Relaxed surfaces of Sb2Se2S (R-3m)

Miller indices refer to the conventional cell with roughly a = 4.0 Å, c = 27.7 Å. A slab's termination, or an adsorbate's site, needn't be the most stable one. Unless it was free, the lattice is the bulk crystal's, which may come from another functional.

A (0001) slab (2 S, 4 Sb and 4 Se atoms), relaxed in r2SCAN+rVV10:
10
Lattice="3.9843 0 0 -1.9922 3.4505 0 0 0 30.4486" pbc="T T F"
Se 0 0 7.142
Sb 1.992 1.15 8.699
S 0 2.3 10.463
Sb 0 0 12.218
Se 1.992 1.15 13.786
Se 0 2.3 16.663
Sb 0 0 18.231
S 1.992 1.15 19.985
Sb 0 2.3 21.75
Se 0 0 23.306
